Relaxed structures: Ni2AlSiGe2

Superlattices of Ni2AlSiGe2 and Ni2GaSiGe2 were built with (100) interfaces. Each has n planes of Al and then n of Ga, and n was varied. Indices refer to the conventional cell of the ordered crystal (P1). Each stands free: its atoms and lattice relaxed, so the two kinds of layer share one in-plane lattice. The two pure crystals are given unstrained, in the same structure.

Ni4AlGaSi2Ge4 (P1), 1 + 1 superlattice, relaxed in PBEsol:
12
Lattice="-0.0047 -0.0173 -5.5938 2.6211 -4.9505 0.0003 -5.9843 -0.002 -0.0053" pbc="T T T"
Ga 1.944 -3.722 -5.579
Ge -5.329 -1.231 -5.583
Si -0.59 -4.528 -5.119
Ni -3.43 -1.83 -4.169
Ni -1.271 -0.626 -4.166
Ge -1.397 -2.99 -3.382
Si -4.013 -3.719 -2.794
Al 0.636 -1.239 -2.787
Ge -2.765 -0.481 -2.268
Ni -2.134 -4.279 -1.415
Ni 0.078 -3.166 -1.409
Ge -1.942 -2.025 -0.516

Ni4AlGaSi2Ge4 (P1), 2 + 2 superlattice, relaxed in r2SCAN:
24
Lattice="2.6243 -4.958 -0.0015 -5.9963 -0.0044 0.0012 0.0027 -0.0323 -11.2083" pbc="T T T"
Ga 1.947 -3.728 -11.192
Si -0.581 -4.549 -10.733
Ni -3.429 -1.851 -9.781
Ni -1.265 -0.636 -9.779
Ge -1.411 -3.022 -8.99
Si -4.008 -3.759 -8.379
Ga 0.651 -1.278 -8.402
Ge -2.749 -0.489 -7.874
Ni -2.137 -4.309 -7.01
Ni 0.078 -3.181 -6.997
Ge -1.964 -2.052 -6.118
Al 1.948 -3.718 -5.591
Ge -5.343 -1.219 -5.571
Si -0.577 -4.524 -5.124
Ni -3.435 -1.836 -4.181
Ni -1.268 -0.623 -4.178
Ge -1.401 -2.997 -3.385
Si -4.015 -3.742 -2.811
Al 0.649 -1.256 -2.792
Ge -2.77 -0.484 -2.271
Ni -2.144 -4.284 -1.418
Ni 0.08 -3.175 -1.414
Ge -1.947 -2.027 -0.512
Ge -5.341 -1.199 0.001

Ni4AlGaSi2Ge4 (P1), 2 + 2 superlattice, relaxed in PBEsol:
24
Lattice="2.6203 -4.9503 -0.0011 -5.9837 -0.0026 0.0003 0.001 -0.0324 -11.1862" pbc="T T T"
Ga 1.952 -3.735 -11.171
Ge -5.32 -1.244 -11.184
Si -0.579 -4.544 -10.714
Ni -3.424 -1.847 -9.761
Ni -1.266 -0.636 -9.761
Ge -1.407 -3.013 -8.972
Si -4.007 -3.734 -8.365
Ga 0.64 -1.259 -8.383
Ge -2.745 -0.487 -7.86
Ni -2.131 -4.3 -6.996
Ni 0.079 -3.175 -6.986
Ge -1.954 -2.05 -6.106
Al 1.952 -3.725 -5.58
Ge -5.327 -1.231 -5.564
Si -0.579 -4.521 -5.118
Ni -3.43 -1.833 -4.17
Ni -1.269 -0.623 -4.17
Ge -1.4 -2.992 -3.38
Si -4.014 -3.72 -2.804
Al 0.637 -1.239 -2.786
Ge -2.764 -0.481 -2.267
Ni -2.136 -4.275 -1.414
Ni 0.082 -3.168 -1.411
Ge -1.937 -2.024 -0.51

Ni2GaSiGe2 (P1), relaxed in PBEsol:
12
Lattice="2.8016 -5.3061 0.002 2.8039 5.3073 -0.009 -0.0069 -0.0058 5.6016" pbc="T T T"
Ge 1.921 2.633 0.504
Ni 2.825 -3.893 1.413
Ni 2.771 -1.422 1.406
Ge 3.676 2.642 2.26
Si 1.397 0.006 2.791
Ga 4.212 -0.017 2.786
Ge 3.619 -2.651 3.385
Ni 2.794 1.419 4.166
Ni 2.857 3.886 4.165
Si 1.881 -2.636 5.129
Ga 1.412 -0.015 5.586
Ge 4.22 0.013 5.578
